Relaxed structures: Ta4Nb

In Ta4Nb, a fraction x of the Nb atoms was replaced by Zr. Every composition used one cell of 10 atoms with 2 of these sites, and the atoms and the lattice relaxed.

Ta4Nb (P-1), relaxed in r2SCAN (our DFT code):
{"group": "P-1", "cell": {"a": 3.306, "b": 5.474, "c": 5.487, "alpha": 84.76, "beta": 72.55, "gamma": 72.49}, "sites": [["Nb", "1a", 0, 0, 0], ["Ta", "2i", 0.2024, 0.2008, 0.3943], ["Ta", "2i", 0.4036, 0.3939, 0.7995]]}

Ta4Nb (P-1), relaxed in PBEsol (our DFT code):
{"group": "P-1", "cell": {"a": 3.276, "b": 5.434, "c": 5.443, "alpha": 84.77, "beta": 72.62, "gamma": 72.57}, "sites": [["Nb", "1a", 0, 0, 0], ["Ta", "2i", 0.2018, 0.2008, 0.3952], ["Ta", "2i", 0.403, 0.3951, 0.7995]]}

Ta4Nb (P-1), relaxed in BEEF-vdW (VASP):
{"group": "P-1", "cell": {"a": 3.321, "b": 5.503, "c": 5.516, "alpha": 84.78, "beta": 72.54, "gamma": 72.5}, "sites": [["Nb", "1a", 0, 0, 0], ["Ta", "2i", 0.2024, 0.2007, 0.3945], ["Ta", "2i", 0.4034, 0.3942, 0.7996]]}

Ta8ZrNb (P-1), relaxed in PBEsol (our DFT code):
{"group": "P-1", "cell": {"a": 5.475, "b": 5.493, "c": 6.584, "alpha": 72.5, "beta": 72.6, "gamma": 84.91}, "sites": [["Nb", "1b", 0, 0, 0.5], ["Ta", "2i", 0.201, 0.5933, 0.7968], ["Ta", "2i", 0.2045, 0.5968, 0.3044], ["Ta", "2i", 0.4037, 0.2028, 0.5935], ["Ta", "2i", 0.4064, 0.2037, 0.1022], ["Zr", "1a", 0, 0, 0]]}

Ta8ZrNb (P-1), relaxed in BEEF-vdW (VASP):
{"group": "P-1", "cell": {"a": 5.552, "b": 5.562, "c": 6.681, "alpha": 72.5, "beta": 72.49, "gamma": 84.87}, "sites": [["Nb", "1b", 0, 0, 0.5], ["Ta", "2i", 0.2012, 0.5922, 0.7967], ["Ta", "2i", 0.2047, 0.5971, 0.3046], ["Ta", "2i", 0.4037, 0.203, 0.5929], ["Ta", "2i", 0.4068, 0.2034, 0.1026], ["Zr", "1a", 0, 0, 0]]}

Ta8ZrNb (P-1), relaxed in HSE06 (our DFT code):
{"group": "P-1", "cell": {"a": 5.532, "b": 5.534, "c": 6.665, "alpha": 72.32, "beta": 72.32, "gamma": 84.74}, "sites": [["Nb", "1b", 0, 0, 0.5], ["Ta", "2i", 0.2035, 0.4081, 0.1033], ["Ta", "2i", 0.2039, 0.4044, 0.5914], ["Ta", "2i", 0.4034, 0.7946, 0.6937], ["Ta", "2i", 0.4099, 0.7987, 0.2045], ["Zr", "1a", 0, 0, 0]]}

Ta4Zr (P-1), relaxed in r2SCAN (our DFT code):
{"group": "P-1", "cell": {"a": 3.329, "b": 5.589, "c": 5.594, "alpha": 84.98, "beta": 72.77, "gamma": 72.76}, "sites": [["Ta", "2i", 0.1866, 0.4211, 0.2053], ["Ta", "2i", 0.3924, 0.7946, 0.4208], ["Zr", "1a", 0, 0, 0]]}

Ta4Zr (P-1), relaxed in PBEsol (our DFT code):
{"group": "P-1", "cell": {"a": 3.302, "b": 5.541, "c": 5.542, "alpha": 85.0, "beta": 72.77, "gamma": 72.75}, "sites": [["Ta", "2i", 0.1877, 0.4187, 0.2053], ["Ta", "2i", 0.3936, 0.7944, 0.4186], ["Zr", "1a", 0, 0, 0]]}

Ta4Zr (P-1), relaxed in BEEF-vdW (VASP):
{"group": "P-1", "cell": {"a": 3.345, "b": 5.617, "c": 5.618, "alpha": 84.96, "beta": 72.76, "gamma": 72.74}, "sites": [["Ta", "2i", 0.1876, 0.4191, 0.2053], ["Ta", "2i", 0.3933, 0.7946, 0.419], ["Zr", "1a", 0, 0, 0]]}
